Relaxed surfaces of Zr3Se (P42/n)

Miller indices refer to the conventional cell with roughly a = 11.0 Å, c = 5.5 Å. A slab's termination, or an adsorbate's site, needn't be the most stable one. Unless it was free, the lattice is the bulk crystal's, which may come from another functional.

A (110) slab with H added as an adsorbate (HSe32Zr96), relaxed in RPBE with the first 64 atoms held:
129
Lattice="11.084 0 0 0 15.6063 0 0 0 29.0053" pbc="T T F"
Zr 4.305 3.636 6.493
Zr 9.847 3.636 6.493
Zr 1.237 11.44 6.493
Zr 6.779 11.44 6.493
Se 0.232 5.965 6.591
Se 5.774 5.965 6.591
Zr 2.977 6.444 6.607
Zr 8.519 6.444 6.607
Se 5.31 13.769 6.591
Se 10.852 13.769 6.591
Zr 2.565 14.247 6.607
Zr 8.107 14.247 6.607
Zr 0.157 0.916 6.95
Zr 5.699 0.916 6.95
Zr 5.385 8.719 6.95
Zr 10.927 8.719 6.95
Se 2.908 1.366 7.217
Se 8.45 1.366 7.217
Se 2.634 9.169 7.217
Se 8.176 9.169 7.217
Zr 1.569 3.812 7.894
Zr 7.111 3.812 7.894
Zr 3.973 11.615 7.894
Zr 9.515 11.615 7.894
Zr 1.489 7.004 9.113
Zr 7.031 7.004 9.113
Zr 4.053 14.807 9.113
Zr 9.595 14.807 9.113
Zr 4.428 5.373 9.19
Zr 9.97 5.373 9.19
Zr 1.114 13.176 9.19
Zr 6.656 13.176 9.19
Zr 4.335 2.426 9.487
Zr 9.877 2.426 9.487
Zr 1.207 10.23 9.487
Zr 6.749 10.23 9.487
Zr 1.467 0.827 9.603
Zr 7.009 0.827 9.603
Zr 4.075 8.63 9.603
Zr 9.617 8.63 9.603
Zr 1.607 4.051 10.854
Zr 7.149 4.051 10.854
Zr 3.935 11.854 10.854
Zr 9.477 11.854 10.854
Se 3.009 6.467 11.349
Se 8.551 6.467 11.349
Se 2.533 14.27 11.349
Se 8.075 14.27 11.349
Se 0.197 1.901 11.919
Se 5.739 1.901 11.919
Se 5.345 9.704 11.919
Se 10.887 9.704 11.919
Zr 0.215 6.906 11.952
Zr 5.757 6.906 11.952
Zr 5.327 14.709 11.952
Zr 10.869 14.709 11.952
Zr 2.944 1.282 12.341
Zr 8.486 1.282 12.341
Zr 2.598 9.085 12.341
Zr 8.14 9.085 12.341
Zr 4.24 4.149 12.451
Zr 9.782 4.149 12.451
Zr 1.302 11.953 12.451
Zr 6.844 11.953 12.451
Zr 1.303 3.656 14.053
Zr 6.845 3.655 14.052
Zr 4.237 11.461 14.052
Zr 9.782 11.457 14.056
Zr 2.599 6.521 14.16
Zr 8.138 6.519 14.161
Zr 2.942 14.325 14.162
Zr 8.487 14.323 14.165
Zr 5.331 0.9 14.554
Zr 10.87 0.899 14.554
Se 5.344 5.903 14.587
Se 10.886 5.903 14.585
Zr 0.211 8.698 14.556
Zr 5.753 8.703 14.551
Se 0.198 13.707 14.588
Se 5.738 13.71 14.587
Se 2.534 1.336 15.158
Se 8.076 1.336 15.156
Se 3.008 9.14 15.154
Se 8.546 9.136 15.16
Zr 7.15 11.56 15.645
Zr 3.932 3.756 15.652
Zr 9.476 3.755 15.651
Zr 1.601 11.556 15.657
Zr 4.083 6.987 16.903
Zr 9.606 6.975 16.899
Zr 1.467 14.784 16.908
Zr 7.015 14.777 16.907
Zr 1.211 5.387 17.013
Zr 6.753 5.384 17.021
Zr 4.339 13.186 17.023
Zr 9.888 13.172 17.025
Zr 1.114 2.433 17.317
Zr 6.663 2.435 17.315
Zr 4.431 10.236 17.314
Zr 9.949 10.227 17.328
Zr 4.057 0.801 17.393
Zr 9.598 0.798 17.389
Zr 1.49 8.605 17.392
Zr 7.021 8.613 17.399
Zr 3.977 4.001 18.615
Zr 9.505 3.991 18.616
Zr 1.548 11.819 18.608
Zr 7.081 11.799 18.588
Se 2.642 6.443 19.288
Se 8.18 6.45 19.302
Se 8.472 14.226 19.285
Se 2.911 14.253 19.297
Zr 10.931 6.891 19.544
Zr 5.397 6.899 19.561
Zr 0.172 14.72 19.575
Zr 5.706 14.684 19.559
Zr 8.114 1.348 19.897
Zr 2.572 1.371 19.9
Se 5.318 1.843 19.909
Se 10.85 1.847 19.917
Zr 2.997 9.163 19.896
Se 0.273 9.645 19.856
Se 5.782 9.664 19.922
Zr 1.238 4.175 20.007
Zr 6.778 4.181 20.016
Zr 8.55 9.144 20.017
Zr 4.294 11.975 20.021
Zr 9.784 11.914 20.062
H 8.919 10.591 21.39

A (110) slab with H added as an adsorbate (HSe32Zr96), relaxed in RPBE with the first 64 atoms held:
129
Lattice="11.084 0 0 0 15.6063 0 0 0 29.0053" pbc="T T F"
Zr 4.305 3.636 6.493
Zr 9.847 3.636 6.493
Zr 1.237 11.44 6.493
Zr 6.779 11.44 6.493
Se 0.232 5.965 6.591
Se 5.774 5.965 6.591
Zr 2.977 6.444 6.607
Zr 8.519 6.444 6.607
Se 5.31 13.769 6.591
Se 10.852 13.769 6.591
Zr 2.565 14.247 6.607
Zr 8.107 14.247 6.607
Zr 0.157 0.916 6.95
Zr 5.699 0.916 6.95
Zr 5.385 8.719 6.95
Zr 10.927 8.719 6.95
Se 2.908 1.366 7.217
Se 8.45 1.366 7.217
Se 2.634 9.169 7.217
Se 8.176 9.169 7.217
Zr 1.569 3.812 7.894
Zr 7.111 3.812 7.894
Zr 3.973 11.615 7.894
Zr 9.515 11.615 7.894
Zr 1.489 7.004 9.113
Zr 7.031 7.004 9.113
Zr 4.053 14.807 9.113
Zr 9.595 14.807 9.113
Zr 4.428 5.373 9.19
Zr 9.97 5.373 9.19
Zr 1.114 13.176 9.19
Zr 6.656 13.176 9.19
Zr 4.335 2.426 9.487
Zr 9.877 2.426 9.487
Zr 1.207 10.23 9.487
Zr 6.749 10.23 9.487
Zr 1.467 0.827 9.603
Zr 7.009 0.827 9.603
Zr 4.075 8.63 9.603
Zr 9.617 8.63 9.603
Zr 1.607 4.051 10.854
Zr 7.149 4.051 10.854
Zr 3.935 11.854 10.854
Zr 9.477 11.854 10.854
Se 3.009 6.467 11.349
Se 8.551 6.467 11.349
Se 2.533 14.27 11.349
Se 8.075 14.27 11.349
Se 0.197 1.901 11.919
Se 5.739 1.901 11.919
Se 5.345 9.704 11.919
Se 10.887 9.704 11.919
Zr 0.215 6.906 11.952
Zr 5.757 6.906 11.952
Zr 5.327 14.709 11.952
Zr 10.869 14.709 11.952
Zr 2.944 1.282 12.341
Zr 8.486 1.282 12.341
Zr 2.598 9.085 12.341
Zr 8.14 9.085 12.341
Zr 4.24 4.149 12.451
Zr 9.782 4.149 12.451
Zr 1.302 11.953 12.451
Zr 6.844 11.953 12.451
Zr 1.303 3.655 14.051
Zr 6.845 3.654 14.051
Zr 4.237 11.457 14.051
Zr 9.784 11.456 14.059
Zr 2.596 6.522 14.163
Zr 8.137 6.52 14.162
Zr 2.941 14.322 14.167
Zr 8.49 14.321 14.164
Zr 5.752 8.701 14.55
Zr 5.331 0.895 14.552
Zr 10.876 0.894 14.552
Se 5.343 5.902 14.584
Se 10.887 5.904 14.585
Zr 0.213 8.702 14.557
Se 0.198 13.702 14.591
Se 5.74 13.705 14.582
Se 2.536 1.334 15.155
Se 8.078 1.333 15.152
Se 3.005 9.138 15.157
Se 8.553 9.135 15.162
Zr 9.478 3.75 15.646
Zr 3.936 3.75 15.647
Zr 7.151 11.554 15.647
Zr 1.609 11.556 15.658
Zr 4.068 6.976 16.901
Zr 9.614 6.974 16.903
Zr 1.474 14.774 16.913
Zr 7.019 14.778 16.903
Zr 1.207 5.374 17.016
Zr 6.745 5.372 17.015
Zr 4.339 13.167 17.011
Zr 9.884 13.172 17.025
Zr 1.117 2.428 17.309
Zr 6.661 2.427 17.31
Zr 4.412 10.225 17.318
Zr 9.952 10.232 17.344
Zr 4.059 0.79 17.385
Zr 9.598 0.794 17.384
Zr 1.482 8.609 17.399
Zr 7.018 8.59 17.381
Zr 3.978 3.988 18.607
Zr 9.514 3.987 18.602
Zr 7.102 11.782 18.584
Zr 1.584 11.805 18.701
Se 2.634 6.433 19.288
Se 8.175 6.422 19.28
Se 8.474 14.237 19.296
Se 2.965 14.254 19.262
Zr 5.386 6.879 19.554
Zr 10.929 6.867 19.558
Zr 0.199 14.705 19.581
Zr 5.733 14.689 19.556
Zr 2.572 1.366 19.89
Zr 8.117 1.357 19.89
Se 5.32 1.834 19.901
Se 10.859 1.838 19.894
Zr 8.482 9.128 19.907
Zr 2.97 9.16 19.905
Se 0.203 9.625 19.94
Se 5.762 9.625 19.908
Zr 1.243 4.165 20.014
Zr 6.782 4.161 20.014
Zr 4.345 11.974 20.027
Zr 9.802 11.956 20.043
H 0.584 12.785 20.301

A (110) slab with N added as an adsorbate (NSe32Zr96), relaxed in RPBE with the first 64 atoms held:
129
Lattice="11.084 0 0 0 15.6063 0 0 0 29.0053" pbc="T T F"
Zr 4.305 3.636 6.493
Zr 9.847 3.636 6.493
Zr 1.237 11.44 6.493
Zr 6.779 11.44 6.493
Se 0.232 5.965 6.591
Se 5.774 5.965 6.591
Zr 2.977 6.444 6.607
Zr 8.519 6.444 6.607
Se 5.31 13.769 6.591
Se 10.852 13.769 6.591
Zr 2.565 14.247 6.607
Zr 8.107 14.247 6.607
Zr 0.157 0.916 6.95
Zr 5.699 0.916 6.95
Zr 5.385 8.719 6.95
Zr 10.927 8.719 6.95
Se 2.908 1.366 7.217
Se 8.45 1.366 7.217
Se 2.634 9.169 7.217
Se 8.176 9.169 7.217
Zr 1.569 3.812 7.894
Zr 7.111 3.812 7.894
Zr 3.973 11.615 7.894
Zr 9.515 11.615 7.894
Zr 1.489 7.004 9.113
Zr 7.031 7.004 9.113
Zr 4.053 14.807 9.113
Zr 9.595 14.807 9.113
Zr 4.428 5.373 9.19
Zr 9.97 5.373 9.19
Zr 1.114 13.176 9.19
Zr 6.656 13.176 9.19
Zr 4.335 2.426 9.487
Zr 9.877 2.426 9.487
Zr 1.207 10.23 9.487
Zr 6.749 10.23 9.487
Zr 1.467 0.827 9.603
Zr 7.009 0.827 9.603
Zr 4.075 8.63 9.603
Zr 9.617 8.63 9.603
Zr 1.607 4.051 10.854
Zr 7.149 4.051 10.854
Zr 3.935 11.854 10.854
Zr 9.477 11.854 10.854
Se 3.009 6.467 11.349
Se 8.551 6.467 11.349
Se 2.533 14.27 11.349
Se 8.075 14.27 11.349
Se 0.197 1.901 11.919
Se 5.739 1.901 11.919
Se 5.345 9.704 11.919
Se 10.887 9.704 11.919
Zr 0.215 6.906 11.952
Zr 5.757 6.906 11.952
Zr 5.327 14.709 11.952
Zr 10.869 14.709 11.952
Zr 2.944 1.282 12.341
Zr 8.486 1.282 12.341
Zr 2.598 9.085 12.341
Zr 8.14 9.085 12.341
Zr 4.24 4.149 12.451
Zr 9.782 4.149 12.451
Zr 1.302 11.953 12.451
Zr 6.844 11.953 12.451
Zr 9.782 11.459 14.05
Zr 1.31 3.649 14.055
Zr 6.839 3.657 14.057
Zr 4.239 11.456 14.05
Zr 2.596 6.513 14.161
Zr 8.135 6.516 14.157
Zr 2.949 14.327 14.162
Zr 8.489 14.328 14.163
Zr 0.21 8.694 14.549
Zr 5.331 0.905 14.56
Zr 10.871 0.899 14.551
Se 5.336 5.895 14.591
Se 10.88 5.896 14.575
Zr 5.75 8.689 14.553
Se 0.201 13.707 14.581
Se 5.74 13.708 14.582
Se 8.551 9.141 15.149
Se 2.543 1.336 15.162
Se 8.068 1.34 15.169
Se 3.003 9.13 15.159
Zr 1.606 11.552 15.642
Zr 7.146 11.554 15.642
Zr 3.945 3.755 15.706
Zr 9.461 3.755 15.66
Zr 4.06 6.964 16.894
Zr 9.603 6.975 16.903
Zr 1.478 14.779 16.894
Zr 7.02 14.774 16.9
Zr 1.196 5.382 16.994
Zr 6.787 5.384 16.996
Zr 4.337 13.17 17.013
Zr 9.891 13.167 17.01
Zr 1.131 2.434 17.317
Zr 4.422 10.226 17.32
Zr 9.955 10.232 17.312
Zr 4.083 0.791 17.39
Zr 9.62 0.78 17.375
Zr 6.69 2.447 17.372
Zr 1.476 8.595 17.392
Zr 7.021 8.612 17.375
Zr 9.548 3.964 18.597
Zr 1.566 11.79 18.601
Zr 7.111 11.789 18.593
Zr 3.993 4.065 18.83
Se 2.531 6.494 19.233
Se 8.167 6.44 19.324
Se 2.9 14.233 19.275
Se 8.45 14.191 19.281
Zr 5.698 14.654 19.548
Zr 5.398 6.92 19.62
Zr 10.883 6.907 19.556
Zr 0.15 14.671 19.556
Zr 8.197 1.24 19.9
Zr 2.575 1.331 19.887
Se 5.37 1.774 19.946
Se 10.886 1.804 19.927
Zr 2.982 9.173 19.903
Zr 8.498 9.174 19.895
Se 0.227 9.642 19.904
Se 5.763 9.681 19.918
Zr 1.189 4.184 19.996
Zr 4.29 11.983 20.026
Zr 9.846 11.956 20.029
Zr 6.874 4.178 20.16
N 5.083 5.043 20.391

A (110) slab with N added as an adsorbate (NSe32Zr96), relaxed in RPBE with the first 64 atoms held:
129
Lattice="11.084 0 0 0 15.6063 0 0 0 29.0053" pbc="T T F"
Zr 4.305 3.636 6.493
Zr 9.847 3.636 6.493
Zr 1.237 11.44 6.493
Zr 6.779 11.44 6.493
Se 0.232 5.965 6.591
Se 5.774 5.965 6.591
Zr 2.977 6.444 6.607
Zr 8.519 6.444 6.607
Se 5.31 13.769 6.591
Se 10.852 13.769 6.591
Zr 2.565 14.247 6.607
Zr 8.107 14.247 6.607
Zr 0.157 0.916 6.95
Zr 5.699 0.916 6.95
Zr 5.385 8.719 6.95
Zr 10.927 8.719 6.95
Se 2.908 1.366 7.217
Se 8.45 1.366 7.217
Se 2.634 9.169 7.217
Se 8.176 9.169 7.217
Zr 1.569 3.812 7.894
Zr 7.111 3.812 7.894
Zr 3.973 11.615 7.894
Zr 9.515 11.615 7.894
Zr 1.489 7.004 9.113
Zr 7.031 7.004 9.113
Zr 4.053 14.807 9.113
Zr 9.595 14.807 9.113
Zr 4.428 5.373 9.19
Zr 9.97 5.373 9.19
Zr 1.114 13.176 9.19
Zr 6.656 13.176 9.19
Zr 4.335 2.426 9.487
Zr 9.877 2.426 9.487
Zr 1.207 10.23 9.487
Zr 6.749 10.23 9.487
Zr 1.467 0.827 9.603
Zr 7.009 0.827 9.603
Zr 4.075 8.63 9.603
Zr 9.617 8.63 9.603
Zr 1.607 4.051 10.854
Zr 7.149 4.051 10.854
Zr 3.935 11.854 10.854
Zr 9.477 11.854 10.854
Se 3.009 6.467 11.349
Se 8.551 6.467 11.349
Se 2.533 14.27 11.349
Se 8.075 14.27 11.349
Se 0.197 1.901 11.919
Se 5.739 1.901 11.919
Se 5.345 9.704 11.919
Se 10.887 9.704 11.919
Zr 0.215 6.906 11.952
Zr 5.757 6.906 11.952
Zr 5.327 14.709 11.952
Zr 10.869 14.709 11.952
Zr 2.944 1.282 12.341
Zr 8.486 1.282 12.341
Zr 2.598 9.085 12.341
Zr 8.14 9.085 12.341
Zr 4.24 4.149 12.451
Zr 9.782 4.149 12.451
Zr 1.302 11.953 12.451
Zr 6.844 11.953 12.451
Zr 1.301 3.654 14.054
Zr 6.841 3.656 14.052
Zr 2.582 6.515 14.148
Zr 4.253 11.452 14.051
Zr 9.77 11.466 14.059
Zr 8.129 6.527 14.165
Zr 2.943 14.319 14.161
Zr 8.474 14.315 14.166
Zr 5.324 0.893 14.547
Zr 10.867 0.901 14.543
Zr 0.207 8.71 14.543
Zr 5.76 8.709 14.54
Se 5.327 5.905 14.577
Se 10.88 5.904 14.582
Se 0.184 13.709 14.583
Se 5.741 13.695 14.602
Se 2.533 1.332 15.157
Se 8.068 1.329 15.151
Se 3.001 9.118 15.163
Se 8.558 9.144 15.176
Zr 9.474 3.752 15.647
Zr 1.622 11.539 15.586
Zr 3.929 3.75 15.65
Zr 7.169 11.564 15.743
Zr 4.045 6.978 16.896
Zr 9.64 7.01 16.908
Zr 1.47 14.772 16.891
Zr 7.02 14.771 16.918
Zr 1.187 5.39 17.025
Zr 6.751 5.363 16.981
Zr 9.86 13.175 17.024
Zr 4.403 13.164 17.087
Zr 1.121 2.44 17.314
Zr 6.647 2.42 17.308
Zr 4.422 10.222 17.311
Zr 4.058 0.786 17.392
Zr 9.601 0.809 17.384
Zr 1.408 8.642 17.432
Zr 6.995 8.556 17.379
Zr 9.943 10.164 17.456
Zr 1.659 11.837 18.416
Zr 3.945 3.973 18.624
Zr 9.554 4.001 18.612
Zr 7.091 11.835 18.711
Se 8.207 6.373 19.206
Se 2.628 6.409 19.306
Se 2.908 14.259 19.285
Se 8.437 14.258 19.328
Zr 5.453 6.858 19.508
Zr 0.106 14.704 19.468
Zr 5.715 14.73 19.579
Zr 10.965 7.045 19.727
Zr 2.545 1.335 19.901
Zr 8.106 1.362 19.886
Se 5.297 1.847 19.931
Se 10.849 1.811 19.916
Zr 2.951 9.096 19.893
Zr 1.221 4.153 20.015
Zr 6.786 4.172 19.993
Se 5.701 9.679 19.964
Zr 8.335 8.911 20.057
Zr 4.159 11.895 20.146
Zr 0.168 10.38 20.433
N 2.175 10.995 20.454
Se 10.161 8.468 21.968
